Relaxed point defects in LaYLi6As4 (P-3m1)

Each is one defect in a periodic cell, named by the atoms that it adds and removes. Nearby atoms may have rearranged, and its site needn't be the most stable one. Unless it was free, the lattice is the bulk crystal's, which may come from another functional.

La in place of one As atom (As27La8Li42Y7, charge +2, atomic moments summing to 2 μB), loosely relaxed in r2SCAN:
84
Lattice="-8.5694 -7.4213 0 -10.7117 3.7106 0 0 0 -13.8507" pbc="T T T"
La -10.71 -3.727 -13.828
La -6.43 -3.712 -13.843
La -8.568 0.012 -13.797
As -12.859 -4.964 -11.973
As -8.571 -4.955 -11.972
As -15.015 -1.241 -12.022
As -10.72 -1.243 -11.987
As -6.417 -1.238 -11.975
As -2.118 -1.215 -11.996
As -8.568 2.5 -11.949
Li -12.869 -2.458 -11.356
Li -4.263 -2.482 -11.365
Li -8.587 -2.459 -11.291
Li -17.131 -2.443 -11.262
Li -10.704 1.233 -11.302
Li -6.438 1.225 -11.266
Li -10.703 -6.181 -11.249
Li -19.205 -3.689 -10.413
Li -14.946 -3.735 -10.401
Li -10.716 -3.713 -10.389
Li -6.506 -3.639 -10.415
Li -4.317 -0.067 -10.416
Li -12.851 0.022 -10.349
Li -8.577 -0.005 -10.293
Li -15.071 -1.214 -9.453
Li -12.885 -5.003 -9.373
Li -10.723 -1.293 -9.351
Li -2.038 -1.161 -9.361
Li -8.58 -4.939 -9.342
Li -6.4 -1.226 -9.326
Li -8.543 2.472 -9.295
As -13.034 -2.411 -8.76
As -4.098 -2.38 -8.758
As -10.671 1.139 -8.651
As -8.535 -2.506 -8.622
As -6.418 1.215 -8.586
As -10.643 -6.111 -8.43
As -17.229 -2.41 -8.445
Y -5.838 -3.577 -7.068
Y -11.322 -3.619 -7.034
Y -15.106 -3.756 -6.905
Y -8.542 -0.126 -6.926
Y -12.811 -0.023 -6.937
Y -4.249 0.011 -6.925
Y -10.695 3.355 -6.947
La -8.585 -4.358 -6.157
As -10.688 -1.423 -5.252
As -12.984 -5.018 -5.187
As -6.43 -1.406 -5.238
As -14.91 -1.27 -5.21
As -2.132 -1.312 -5.24
As -8.584 2.369 -5.201
Li -10.776 -6.236 -4.569
Li -17.077 -2.524 -4.556
Li -4.222 -2.493 -4.482
Li -10.707 1.11 -4.514
Li -6.476 1.116 -4.547
Li -12.884 -2.515 -4.448
Li -8.558 -2.161 -4.149
Li -14.982 -3.816 -3.508
Li -6.288 -3.696 -3.468
Li -12.875 -0.034 -3.47
Li -4.304 -0.022 -3.456
Li -10.714 3.602 -3.518
Li -10.809 -3.706 -3.434
Li -8.566 0.223 -3.31
Li -2.139 -1.254 -2.562
Li -12.873 -4.976 -2.526
Li -8.563 -4.906 -2.524
Li -14.969 -1.281 -2.542
Li -6.427 -1.25 -2.511
Li -10.71 -1.244 -2.515
Li -8.571 2.532 -2.516
As -10.7 -6.175 -1.918
As -4.273 -2.483 -1.852
As -17.148 -2.447 -1.908
As -10.7 1.239 -1.858
As -12.842 -2.492 -1.834
As -6.441 1.227 -1.85
As -8.572 -2.457 -1.744
La -8.567 -7.403 -0.012
La -15.006 -3.713 -0.005
La -12.848 0.005 0.001
La -4.271 -0.006 -0.006

La in place of one As atom (As27La8Li42Y7, charge +4), relaxed in r2SCAN:
84
Lattice="-8.5694 -7.4213 0 -10.7117 3.7106 0 0 0 -13.8507" pbc="T T T"
As -10.781 -1.35 -12.054
As -2.052 -1.231 -12.059
As -12.865 -4.948 -12.02
As -6.381 -1.289 -12.016
As -15.07 -1.167 -12.044
As -8.583 2.421 -12.01
Li -13.028 -2.399 -11.463
Li -4.12 -2.404 -11.47
Li -10.719 1.039 -11.462
Li -6.431 1.198 -11.369
Li -10.982 -6.356 -11.345
Li -16.856 -2.668 -11.322
Li -8.582 -2.092 -11.289
Li -11.247 -3.47 -10.437
Li -5.916 -3.396 -10.418
Li -10.667 3.133 -10.445
La -8.558 -4.922 -10.263
Li -14.787 -3.887 -10.316
Li -4.494 -0.123 -10.327
Li -12.858 -0.016 -10.33
Li -8.559 0.294 -10.263
Li -12.824 -5.035 -9.267
Li -14.996 -1.266 -9.34
Li -10.693 -1.245 -9.343
Li -6.496 -1.223 -9.266
Li -2.142 -1.23 -9.349
Li -8.516 2.547 -9.245
As -12.901 -2.47 -8.672
As -4.237 -2.435 -8.668
As -10.677 1.194 -8.678
As -10.613 -6.141 -8.646
As -8.576 -2.545 -8.6
As -17.205 -2.41 -8.62
As -6.418 1.236 -8.64
Li -8.563 -4.947 -7.588
Y -14.972 -3.728 -6.914
Y -10.915 -3.595 -6.874
Y -6.207 -3.601 -6.874
Y -12.85 -0.011 -6.943
Y -8.566 0.015 -6.909
Y -4.303 -0.02 -6.913
Y -10.717 3.468 -6.869
As -12.876 -4.966 -5.281
As -2.147 -1.266 -5.273
As -14.977 -1.245 -5.274
As -10.723 -1.234 -5.269
As -6.418 -1.229 -5.28
As -8.564 2.443 -5.273
As -8.575 -4.964 -5.225
Li -10.71 -6.196 -4.608
Li -17.14 -2.478 -4.613
Li -8.566 -2.489 -4.621
Li -6.428 1.228 -4.561
Li -12.867 -2.485 -4.522
Li -4.273 -2.473 -4.526
Li -10.708 1.212 -4.525
Li -8.56 -7.395 -3.56
Li -10.667 -3.742 -3.565
Li -6.455 -3.741 -3.559
Li -12.855 -0.014 -3.566
Li -15.021 -3.73 -3.529
Li -8.552 -0.033 -3.541
Li -4.279 0.004 -3.537
Li -12.855 -4.955 -2.618
Li -8.561 -4.964 -2.61
Li -10.707 -1.261 -2.612
Li -2.131 -1.252 -2.619
Li -14.999 -1.245 -2.616
Li -6.419 -1.25 -2.615
Li -8.571 2.453 -2.613
As -10.7 -6.204 -1.912
As -17.137 -2.485 -1.921
As -12.857 -2.486 -1.893
As -8.567 -2.497 -1.921
As -4.283 -2.48 -1.9
As -10.7 1.222 -1.892
As -6.43 1.228 -1.901
La -15.041 -3.721 -0.073
La -10.748 -3.724 -0.136
La -6.399 -3.693 -0.129
La -12.852 -0.013 -0.092
La -8.564 -0.044 -0.079
La -4.269 0.006 -0.078
La -10.698 3.676 -0.131

La in place of one As atom (As27La8Li42Y7, charge +6), loosely relaxed in r2SCAN:
84
Lattice="-8.5694 -7.4213 0 -10.7117 3.7106 0 0 0 -13.8507" pbc="T T T"
As -10.764 -1.387 -12.065
As -1.996 -1.211 -12.062
As -15.09 -1.131 -12.064
As -12.833 -4.915 -12.021
As -6.402 -1.29 -12.018
As -8.619 2.474 -12.022
Li -13.042 -2.384 -11.451
Li -10.7 1.014 -11.451
Li -4.102 -2.366 -11.439
Li -6.431 1.231 -11.389
Li -11.167 -6.465 -11.156
Li -16.675 -2.726 -11.156
Li -8.582 -1.976 -11.17
La -8.573 -4.97 -10.36
Li -11.259 -3.458 -10.385
Li -5.933 -3.375 -10.387
Li -10.662 3.084 -10.385
Li -12.851 -0.015 -10.284
Li -14.663 -3.946 -10.229
Li -4.654 -0.179 -10.225
Li -8.536 0.38 -10.229
Li -14.995 -1.254 -9.325
Li -10.697 -1.245 -9.332
Li -2.15 -1.247 -9.324
Li -12.793 -5.057 -9.194
Li -6.548 -1.249 -9.196
Li -8.508 2.561 -9.197
As -10.585 -6.154 -8.66
As -8.596 -2.624 -8.67
As -12.909 -2.475 -8.661
As -17.238 -2.393 -8.659
As -4.247 -2.434 -8.659
As -10.675 1.178 -8.668
As -6.418 1.228 -8.64
Li -8.57 -4.965 -7.621
Y -14.964 -3.736 -6.904
Y -10.898 -3.598 -6.871
Y -6.228 -3.619 -6.873
Y -12.847 -0.018 -6.942
Y -8.579 0.013 -6.902
Y -4.317 -0.037 -6.896
Y -10.713 3.464 -6.871
As -12.873 -4.97 -5.29
As -8.572 -4.962 -5.254
As -14.986 -1.253 -5.283
As -2.153 -1.266 -5.276
As -10.721 -1.242 -5.277
As -6.427 -1.237 -5.286
As -8.563 2.444 -5.279
Li -10.706 -6.194 -4.628
Li -17.142 -2.48 -4.627
Li -12.866 -2.483 -4.551
Li -8.57 -2.491 -4.624
Li -6.426 1.228 -4.57
Li -4.278 -2.477 -4.549
Li -10.71 1.211 -4.549
Li -8.555 -7.389 -3.613
Li -15.012 -3.725 -3.562
Li -10.668 -3.746 -3.611
Li -6.464 -3.741 -3.605
Li -12.854 -0.006 -3.592
Li -8.545 -0.018 -3.567
Li -4.275 0.012 -3.559
Li -2.123 -1.237 -2.651
Li -12.862 -4.951 -2.647
Li -8.564 -4.96 -2.615
Li -10.705 -1.258 -2.647
Li -15.004 -1.238 -2.65
Li -6.416 -1.24 -2.64
Li -8.557 2.46 -2.637
As -10.69 -6.185 -1.909
As -17.145 -2.46 -1.905
As -12.868 -2.465 -1.921
As -8.571 -2.5 -1.904
As -4.26 -2.465 -1.916
As -10.696 1.215 -1.913
As -6.421 1.234 -1.896
La -10.844 -3.669 -0.212
La -6.306 -3.624 -0.206
La -10.692 3.571 -0.223
La -15.053 -3.712 -0.083
La -8.531 -0.068 -0.085
La -12.84 -0.005 -0.097
La -4.246 0.058 -0.088

La in place of one As atom (As27La8Li42Y7, charge -2), loosely relaxed in r2SCAN:
84
Lattice="-8.5694 -7.4213 0 -10.7117 3.7106 0 0 0 -13.8507" pbc="T T T"
La -8.507 -4.87 -12.283
As -12.87 -4.965 -11.978
As -14.998 -1.257 -11.973
As -6.419 -1.276 -11.982
As -2.178 -1.256 -11.977
As -10.715 -1.226 -11.967
As -8.557 2.45 -11.954
Li -12.857 -2.458 -11.355
Li -4.281 -2.513 -11.377
Li -10.745 1.257 -11.36
Li -6.438 1.194 -11.337
Li -10.944 -6.332 -11.179
Li -16.875 -2.653 -11.101
Li -8.577 -2.128 -11.056
Li -4.434 -0.14 -10.359
Li -12.863 0.014 -10.382
Li -14.788 -3.839 -10.324
Li -6.273 -3.651 -10.264
Li -10.85 -3.622 -10.285
Li -8.634 0.259 -10.276
Li -10.724 3.589 -10.259
Li -12.809 -5.024 -9.282
Li -14.961 -1.277 -9.305
Li -10.707 -1.199 -9.288
Li -6.486 -1.227 -9.274
Li -2.178 -1.24 -9.311
Li -8.528 2.542 -9.248
Li -8.552 -4.92 -9.109
As -10.678 -6.186 -8.594
As -12.831 -2.496 -8.629
As -4.299 -2.476 -8.632
As -17.138 -2.44 -8.558
As -6.414 1.241 -8.621
As -10.704 1.27 -8.629
As -8.571 -2.465 -8.545
Y -8.568 -7.404 -6.906
Y -14.984 -3.71 -6.926
Y -10.702 -3.715 -6.907
Y -6.427 -3.709 -6.904
Y -12.856 0.002 -6.932
Y -8.575 0.004 -6.913
Y -4.28 -0.011 -6.931
As -12.869 -4.95 -5.261
As -2.148 -1.26 -5.264
As -14.975 -1.231 -5.273
As -10.731 -1.224 -5.272
As -6.411 -1.227 -5.253
As -8.562 2.45 -5.275
As -8.573 -4.954 -5.242
Li -10.727 -6.196 -4.583
Li -17.117 -2.49 -4.609
Li -12.853 -2.477 -4.551
Li -8.575 -2.454 -4.604
Li -4.291 -2.479 -4.553
Li -10.705 1.245 -4.55
Li -6.425 1.233 -4.545
Li -8.551 -7.392 -3.507
Li -15.015 -3.708 -3.49
Li -10.684 -3.728 -3.522
Li -6.459 -3.733 -3.538
Li -12.852 0.015 -3.524
Li -8.565 -0.036 -3.504
Li -4.265 -0.001 -3.5
Li -12.866 -4.945 -2.582
Li -14.986 -1.229 -2.588
Li -10.731 -1.242 -2.581
Li -6.405 -1.24 -2.582
Li -2.124 -1.243 -2.57
Li -8.574 2.444 -2.582
Li -8.569 -4.957 -2.523
As -10.763 -6.214 -1.98
As -17.09 -2.517 -2.008
As -8.575 -2.42 -2.002
As -12.865 -2.473 -1.881
As -4.261 -2.468 -1.885
As -10.714 1.222 -1.88
As -6.431 1.234 -1.866
La -6.507 -3.764 -0.168
La -8.559 -7.292 -0.088
La -10.615 -3.763 -0.118
La -15.004 -3.703 -0.004
La -12.853 -0.004 -0.007
La -8.587 -0.027 -0.007
La -4.279 -0.012 -0.008

La in place of one As atom (As27La8Li42Y7, charge +3, atomic moments summing to 1.5 μB), loosely relaxed in r2SCAN:
84
Lattice="-8.5694 -7.4213 0 -10.7117 3.7106 0 0 0 -13.8507" pbc="T T T"
La -19.269 -3.712 -13.842
La -14.994 -3.717 -13.825
La -10.718 -3.718 -13.845
La -6.433 -3.71 -13.839
La -12.853 -0.013 -13.841
La -8.558 -0.002 -13.828
La -4.288 0.005 -13.828
As -12.848 -4.952 -11.96
As -8.575 -4.952 -11.994
As -10.704 -1.263 -11.992
As -15.023 -1.232 -11.99
As -6.437 -1.244 -11.962
As -2.124 -1.225 -11.994
As -8.572 2.477 -11.96
Li -4.259 -2.464 -11.354
Li -10.701 -6.193 -11.265
Li -17.14 -2.457 -11.264
Li -12.873 -2.451 -11.342
Li -8.581 -2.483 -11.258
Li -10.723 1.216 -11.349
Li -6.426 1.241 -11.269
Li -14.948 -3.728 -10.372
Li -10.777 -3.744 -10.439
Li -6.409 -3.65 -10.426
Li -4.334 -0.041 -10.377
Li -8.587 0.07 -10.401
Li -10.658 3.684 -10.428
Li -12.854 0.008 -10.34
Li -8.566 -4.936 -9.464
Li -10.685 -1.322 -9.374
Li -15.065 -1.207 -9.373
Li -2.08 -1.177 -9.384
Li -12.869 -4.975 -9.32
Li -6.45 -1.203 -9.326
Li -8.536 2.477 -9.318
As -12.988 -2.407 -8.71
As -4.153 -2.369 -8.732
As -10.681 1.081 -8.719
As -6.419 1.243 -8.578
As -10.613 -6.118 -8.464
As -17.228 -2.418 -8.462
As -8.548 -2.587 -8.418
Y -11.152 -3.475 -7.037
Y -6 -3.399 -7.035
Y -10.721 3.194 -7.023
Y -15.098 -3.705 -6.903
Y -8.527 -0.076 -6.907
Y -12.851 0.001 -6.929
Y -4.233 0.081 -6.91
La -8.529 -5.034 -6.372
As -12.867 -4.92 -5.217
As -10.769 -1.263 -5.225
As -2.121 -1.275 -5.223
As -15.041 -1.199 -5.226
As -6.374 -1.225 -5.194
As -8.579 2.419 -5.212
Li -12.929 -2.445 -4.483
Li -4.232 -2.45 -4.469
Li -8.566 -2.332 -4.464
Li -10.703 1.165 -4.472
Li -6.42 1.237 -4.521
Li -10.845 -6.285 -4.433
Li -16.991 -2.595 -4.407
Li -12.844 -0.005 -3.469
Li -14.909 -3.787 -3.4
Li -10.823 -3.64 -3.446
Li -6.31 -3.649 -3.448
Li -4.378 -0.039 -3.426
Li -8.534 0.073 -3.409
Li -10.715 3.576 -3.43
Li -12.838 -4.975 -2.52
Li -8.568 -4.954 -2.51
Li -2.159 -1.254 -2.532
Li -14.981 -1.249 -2.535
Li -10.709 -1.224 -2.537
Li -6.439 -1.239 -2.513
Li -8.553 2.477 -2.517
As -10.694 -6.187 -1.881
As -17.142 -2.468 -1.876
As -8.575 -2.486 -1.887
As -12.853 -2.481 -1.849
As -4.286 -2.472 -1.837
As -10.705 1.239 -1.845
As -6.421 1.237 -1.846

La in place of one As atom (As27La8Li42Y7, charge +1, atomic moments summing to 0.6 μB), loosely relaxed in r2SCAN:
84
Lattice="-8.5694 -7.4213 0 -10.7117 3.7106 0 0 0 -13.8507" pbc="T T T"
La -15.01 -3.71 -13.836
La -12.853 -0.007 -13.839
La -8.572 -0.006 -13.826
La -4.278 -0.001 -13.84
As -8.572 -4.953 -12.005
As -12.852 -4.949 -11.955
As -10.705 -1.262 -11.978
As -15.016 -1.228 -11.991
As -6.434 -1.242 -11.96
As -2.12 -1.227 -11.986
As -8.571 2.475 -11.953
Li -4.257 -2.462 -11.351
Li -10.701 -6.189 -11.262
Li -17.133 -2.455 -11.269
Li -8.579 -2.481 -11.259
Li -12.877 -2.448 -11.331
Li -10.718 1.216 -11.325
Li -6.426 1.235 -11.258
Li -10.799 -3.723 -10.389
Li -6.383 -3.636 -10.382
Li -10.656 3.667 -10.387
Li -14.942 -3.735 -10.336
Li -4.323 -0.053 -10.339
Li -12.865 0.019 -10.311
Li -8.586 0.046 -10.346
Li -8.568 -4.933 -9.522
Li -15.048 -1.22 -9.357
Li -12.869 -4.988 -9.298
Li -10.715 -1.302 -9.331
Li -6.43 -1.21 -9.301
Li -2.081 -1.185 -9.35
Li -8.533 2.471 -9.283
As -12.976 -2.429 -8.691
As -4.166 -2.389 -8.731
As -10.678 1.116 -8.684
As -6.416 1.231 -8.575
As -10.633 -6.124 -8.502
As -8.541 -2.539 -8.488
As -17.2 -2.416 -8.505
Y -11.158 -3.53 -6.961
Y -5.979 -3.449 -6.97
Y -10.741 3.24 -6.955
Y -15.061 -3.711 -6.877
Y -8.548 -0.07 -6.894
Y -12.879 0.007 -6.899
Y -4.256 0.034 -6.877
La -8.508 -4.906 -6.54
As -12.938 -4.944 -5.192
As -10.738 -1.262 -5.215
As -2.167 -1.293 -5.214
As -14.957 -1.237 -5.196
As -6.365 -1.216 -5.179
As -8.594 2.424 -5.201
Li -10.782 -6.216 -4.523
Li -17.042 -2.528 -4.471
Li -12.886 -2.459 -4.473
Li -4.244 -2.468 -4.465
Li -10.719 1.174 -4.478
Li -6.453 1.226 -4.523
Li -8.547 -2.368 -4.445
Li -14.944 -3.771 -3.475
Li -10.771 -3.689 -3.509
Li -6.351 -3.693 -3.515
Li -12.855 -0.018 -3.494
Li -4.337 -0.002 -3.49
Li -10.718 3.633 -3.49
Li -8.552 0.06 -3.432
Li -8.57 -4.951 -2.601
Li -12.848 -4.97 -2.528
Li -14.984 -1.258 -2.537
Li -10.708 -1.24 -2.543
Li -6.426 -1.244 -2.526
Li -2.159 -1.247 -2.543
Li -8.563 2.482 -2.532
As -10.706 -6.187 -1.869
As -17.148 -2.466 -1.866
As -8.57 -2.482 -1.861
As -12.849 -2.486 -1.835
As -4.282 -2.479 -1.827
As -10.708 1.238 -1.844
As -6.43 1.236 -1.832
La -8.562 -7.41 -0.01
La -10.704 -3.722 -0.006
La -6.431 -3.723 -0.008

La in place of one As atom (As27La8Li42Y7, charge +5, atomic moments summing to 0.3 μB), relaxed in r2SCAN:
84
Lattice="-8.5694 -7.4213 0 -10.7117 3.7106 0 0 0 -13.8507" pbc="T T T"
As -10.769 -1.38 -12.055
As -15.085 -1.152 -12.056
As -2.023 -1.231 -12.06
As -12.85 -4.933 -12.019
As -6.396 -1.295 -12.017
As -8.606 2.45 -12.014
Li -13.035 -2.395 -11.458
Li -4.113 -2.386 -11.457
Li -10.709 1.025 -11.454
Li -6.433 1.213 -11.381
Li -11.086 -6.423 -11.239
Li -16.741 -2.71 -11.212
Li -8.58 -1.993 -11.195
La -8.556 -4.926 -10.356
Li -11.265 -3.47 -10.386
Li -5.912 -3.383 -10.384
Li -10.669 3.11 -10.393
Li -14.715 -3.922 -10.261
Li -4.576 -0.153 -10.268
Li -12.856 -0.015 -10.305
Li -8.55 0.362 -10.231
Li -14.992 -1.262 -9.331
Li -10.697 -1.242 -9.334
Li -2.149 -1.239 -9.336
Li -12.81 -5.052 -9.226
Li -6.522 -1.232 -9.23
Li -8.51 2.562 -9.211
As -10.594 -6.142 -8.678
As -12.907 -2.472 -8.665
As -17.224 -2.395 -8.657
As -4.24 -2.434 -8.664
As -10.676 1.187 -8.67
As -8.586 -2.577 -8.637
As -6.42 1.233 -8.642
Li -8.567 -4.954 -7.633
Y -14.963 -3.731 -6.908
Y -10.903 -3.603 -6.876
Y -6.218 -3.608 -6.876
Y -12.851 -0.013 -6.943
Y -8.568 0.012 -6.906
Y -4.309 -0.03 -6.907
Y -10.718 3.478 -6.872
As -12.875 -4.97 -5.29
As -8.574 -4.965 -5.257
As -2.149 -1.264 -5.28
As -14.982 -1.249 -5.282
As -10.721 -1.24 -5.278
As -6.421 -1.233 -5.288
As -8.565 2.445 -5.281
Li -10.708 -6.193 -4.616
Li -17.142 -2.479 -4.62
Li -8.566 -2.492 -4.626
Li -6.428 1.227 -4.567
Li -12.867 -2.486 -4.538
Li -4.273 -2.475 -4.539
Li -10.709 1.211 -4.538
Li -8.56 -7.396 -3.584
Li -10.67 -3.739 -3.587
Li -6.455 -3.741 -3.583
Li -12.853 -0.013 -3.579
Li -8.552 -0.032 -3.553
Li -4.275 0.005 -3.552
Li -15.018 -3.728 -3.546
Li -12.857 -4.955 -2.634
Li -8.564 -4.962 -2.622
Li -10.708 -1.257 -2.631
Li -14.998 -1.246 -2.634
Li -6.418 -1.247 -2.63
Li -2.13 -1.248 -2.634
Li -8.567 2.454 -2.626
As -10.699 -6.198 -1.916
As -17.138 -2.476 -1.918
As -12.86 -2.481 -1.907
As -8.57 -2.495 -1.922
As -4.276 -2.479 -1.906
As -10.703 1.219 -1.9
As -6.426 1.229 -1.898
La -10.78 -3.701 -0.159
La -6.371 -3.667 -0.161
La -10.696 3.638 -0.158
La -15.041 -3.725 -0.082
La -8.545 -0.054 -0.087
La -12.845 -0.008 -0.101
La -4.261 0.029 -0.091

La in place of one As atom (As27La8Li42Y7, charge -1, atomic moments summing to 0.4 μB), loosely relaxed in r2SCAN:
84
Lattice="-8.5694 -7.4213 0 -10.7117 3.7106 0 0 0 -13.8507" pbc="T T T"
La -8.533 -4.89 -12.234
As -12.872 -4.958 -11.981
As -14.99 -1.254 -11.977
As -6.417 -1.266 -11.984
As -2.177 -1.265 -11.983
As -10.729 -1.219 -11.977
As -8.556 2.446 -11.962
Li -12.859 -2.46 -11.357
Li -4.282 -2.509 -11.382
Li -10.742 1.25 -11.361
Li -6.433 1.202 -11.333
Li -10.977 -6.355 -11.215
Li -16.85 -2.665 -11.142
Li -8.585 -2.099 -11.113
Li -4.438 -0.147 -10.351
Li -12.866 0.01 -10.396
Li -14.786 -3.834 -10.319
Li -10.871 -3.615 -10.258
Li -8.623 0.262 -10.277
Li -6.246 -3.63 -10.247
Li -10.716 3.559 -10.243
Li -12.816 -5.026 -9.287
Li -14.955 -1.275 -9.311
Li -10.711 -1.193 -9.3
Li -6.489 -1.221 -9.283
Li -2.175 -1.248 -9.317
Li -8.521 2.538 -9.256
Li -8.545 -4.921 -9.035
As -10.66 -6.175 -8.645
As -12.831 -2.494 -8.629
As -8.579 -2.466 -8.588
As -4.298 -2.475 -8.635
As -17.134 -2.443 -8.597
As -6.416 1.242 -8.621
As -10.698 1.269 -8.63
Y -14.97 -3.716 -6.929
Y -10.714 -3.705 -6.905
Y -6.411 -3.701 -6.903
Y -12.856 0 -6.945
Y -8.574 0.014 -6.923
Y -4.289 -0.015 -6.938
Y -10.71 3.709 -6.902
As -12.862 -4.957 -5.277
As -8.57 -4.951 -5.272
As -2.153 -1.254 -5.276
As -14.98 -1.24 -5.273
As -10.725 -1.224 -5.273
As -6.418 -1.228 -5.269
As -8.563 2.456 -5.276
Li -10.715 -6.191 -4.581
Li -17.128 -2.484 -4.595
Li -8.571 -2.461 -4.595
Li -12.85 -2.481 -4.546
Li -4.291 -2.477 -4.547
Li -10.71 1.246 -4.545
Li -6.424 1.235 -4.548
Li -8.555 -7.402 -3.484
Li -15.023 -3.707 -3.482
Li -10.687 -3.721 -3.499
Li -6.446 -3.73 -3.509
Li -12.854 0.006 -3.511
Li -8.569 -0.033 -3.49
Li -4.257 0.006 -3.496
Li -8.567 -4.956 -2.558
Li -12.859 -4.943 -2.58
Li -14.989 -1.234 -2.578
Li -10.725 -1.24 -2.575
Li -6.41 -1.242 -2.58
Li -2.13 -1.243 -2.566
Li -8.575 2.451 -2.579
As -10.748 -6.204 -1.971
As -17.101 -2.508 -1.991
As -8.575 -2.431 -1.99
As -12.854 -2.48 -1.886
As -4.277 -2.476 -1.888
As -10.713 1.238 -1.881
As -6.427 1.237 -1.882
La -8.573 -7.286 -0.055
La -10.601 -3.757 -0.078
La -6.537 -3.775 -0.095
La -15.017 -3.715 -0.011
La -12.852 -0.014 -0.021
La -8.573 -0.023 -0.01
La -4.28 -0.007 -0.014

La in place of one Li atom (As28La8Li41Y7, charge +2), loosely relaxed in r2SCAN:
84
Lattice="-8.5694 -7.4213 0 -10.7117 3.7106 0 0 0 -13.8507" pbc="T T T"
As -12.906 -4.922 -12.019
As -8.574 -4.918 -12.015
As -10.71 -1.288 -12.015
As -2.176 -1.252 -12.012
As -14.957 -1.211 -12.018
As -6.429 -1.239 -11.997
As -8.545 2.451 -12.009
Li -10.881 -6.089 -11.424
Li -16.982 -2.37 -11.426
Li -10.712 1.051 -11.417
Li -12.856 -2.47 -11.292
Li -4.312 -2.476 -11.287
Li -8.563 -2.446 -11.285
Li -6.411 1.22 -11.286
La -8.572 -7.418 -10.344
Li -14.997 -3.716 -10.342
Li -10.706 -3.696 -10.335
Li -6.437 -3.695 -10.306
Li -12.877 0.006 -10.336
Li -8.558 0.01 -10.316
Li -4.285 -0.018 -10.305
Li -12.864 -4.931 -9.308
Li -14.979 -1.235 -9.304
Li -10.72 -1.249 -9.308
Li -6.427 -1.233 -9.3
Li -8.575 -4.778 -9.111
Li -2.28 -1.323 -9.088
Li -8.42 2.397 -9.104
As -10.729 -6.166 -8.6
As -17.116 -2.456 -8.601
As -12.852 -2.467 -8.611
As -4.322 -2.494 -8.591
As -8.57 -2.421 -8.593
As -10.705 1.227 -8.594
As -6.378 1.221 -8.589
Y -14.949 -3.707 -6.902
Y -10.739 -3.671 -6.901
Y -6.412 -3.681 -6.891
Y -12.875 -0.046 -6.898
Y -8.553 -0.029 -6.888
Y -4.32 0.003 -6.888
Y 0 0.001 -6.768
As -8.58 -4.948 -5.252
As -8.568 2.471 -5.25
As -12.861 -4.947 -5.235
As -14.996 -1.242 -5.239
As -10.719 -1.242 -5.236
As -6.432 -1.242 -5.229
As -2.149 -1.246 -5.249
Li -10.726 -6.179 -4.551
Li -17.13 -2.465 -4.554
Li -10.71 1.225 -4.551
Li -12.855 -2.474 -4.538
Li -8.574 -2.479 -4.545
Li -4.281 -2.474 -4.542
Li -6.433 1.24 -4.541
Li -19.278 -3.71 -3.525
Li -14.983 -3.706 -3.537
Li -10.717 -3.704 -3.535
Li -6.419 -3.701 -3.522
Li -12.848 -0.012 -3.536
Li -8.562 -0.016 -3.521
Li -4.296 -0.001 -3.52
Li -12.852 -4.949 -2.591
Li -8.568 -4.936 -2.596
Li -14.994 -1.235 -2.592
Li -10.706 -1.239 -2.587
Li -6.425 -1.238 -2.585
Li -2.148 -1.245 -2.596
Li -8.554 2.467 -2.597
As -10.71 -6.184 -1.886
As -17.135 -2.466 -1.889
As -12.85 -2.469 -1.886
As -8.567 -2.474 -1.878
As -4.281 -2.469 -1.879
As -10.701 1.24 -1.886
As -6.423 1.239 -1.88
La -0.002 0.001 -0.163
La -14.984 -3.707 -0.043
La -10.717 -3.702 -0.043
La -6.414 -3.677 -0.036
La -12.854 -0.004 -0.038
La -8.551 -0.028 -0.038
La -4.314 0.003 -0.032

La in place of one Li atom (As28La8Li41Y7, charge +1, atomic moments summing to 0.4 μB), loosely relaxed in r2SCAN:
84
Lattice="-8.5694 -7.4213 0 -10.7117 3.7106 0 0 0 -13.8507" pbc="T T T"
As -12.898 -4.922 -12.015
As -8.578 -4.91 -12.005
As -10.715 -1.277 -12.01
As -2.173 -1.253 -12.003
As -14.954 -1.215 -12.009
As -6.417 -1.24 -11.992
As -8.538 2.444 -11.989
Li -10.875 -6.085 -11.411
Li -16.992 -2.372 -11.441
Li -10.71 1.059 -11.416
Li -12.857 -2.47 -11.294
Li -4.311 -2.481 -11.295
Li -8.565 -2.44 -11.294
Li -6.401 1.213 -11.288
La -8.562 -7.413 -10.35
Li -15.01 -3.707 -10.347
Li -10.703 -3.693 -10.34
Li -6.437 -3.701 -10.311
Li -12.871 0.015 -10.349
Li -8.556 0.012 -10.323
Li -4.274 -0.025 -10.316
Li -12.871 -4.923 -9.313
Li -10.716 -1.253 -9.308
Li -14.974 -1.228 -9.306
Li -6.424 -1.232 -9.304
Li -8.574 -4.784 -9.116
Li -2.267 -1.317 -9.085
Li -8.423 2.394 -9.122
As -10.734 -6.154 -8.608
As -17.106 -2.45 -8.601
As -12.855 -2.465 -8.612
As -4.32 -2.488 -8.595
As -8.565 -2.426 -8.596
As -10.698 1.216 -8.596
As -6.383 1.221 -8.589
Y -14.955 -3.705 -6.9
Y -10.736 -3.68 -6.902
Y -6.413 -3.685 -6.891
Y -12.869 -0.045 -6.896
Y -8.56 -0.021 -6.892
Y -4.313 0.005 -6.892
Y -8.569 -7.419 -6.805
As -2.154 -1.249 -5.259
As -12.864 -4.949 -5.239
As -8.579 -4.946 -5.247
As -14.998 -1.242 -5.239
As -10.72 -1.246 -5.24
As -6.435 -1.242 -5.231
As -8.567 2.469 -5.246
Li -10.725 -6.186 -4.554
Li -10.715 1.228 -4.554
Li -17.135 -2.468 -4.549
Li -12.857 -2.478 -4.536
Li -8.578 -2.479 -4.546
Li -4.282 -2.474 -4.544
Li -6.436 1.238 -4.544
Li -8.57 -7.42 -3.512
Li -14.987 -3.71 -3.526
Li -10.715 -3.716 -3.524
Li -6.424 -3.702 -3.513
Li -12.846 -0.01 -3.527
Li -8.568 -0.009 -3.511
Li -4.293 0.001 -3.511
Li -12.853 -4.95 -2.584
Li -8.566 -4.941 -2.581
Li -14.994 -1.234 -2.583
Li -10.706 -1.244 -2.58
Li -6.425 -1.236 -2.582
Li -2.145 -1.243 -2.593
Li -8.561 2.471 -2.582
As -10.723 -6.182 -1.9
As -17.132 -2.465 -1.881
As -12.854 -2.475 -1.893
As -8.567 -2.473 -1.885
As -4.284 -2.467 -1.888
As -10.711 1.226 -1.898
As -6.428 1.236 -1.888
La -0.001 -0.002 -0.131
La -14.992 -3.701 -0.045
La -10.707 -3.708 -0.037
La -6.416 -3.679 -0.04
La -12.853 -0.01 -0.042
La -8.568 -0.013 -0.031
La -4.3 0.002 -0.032
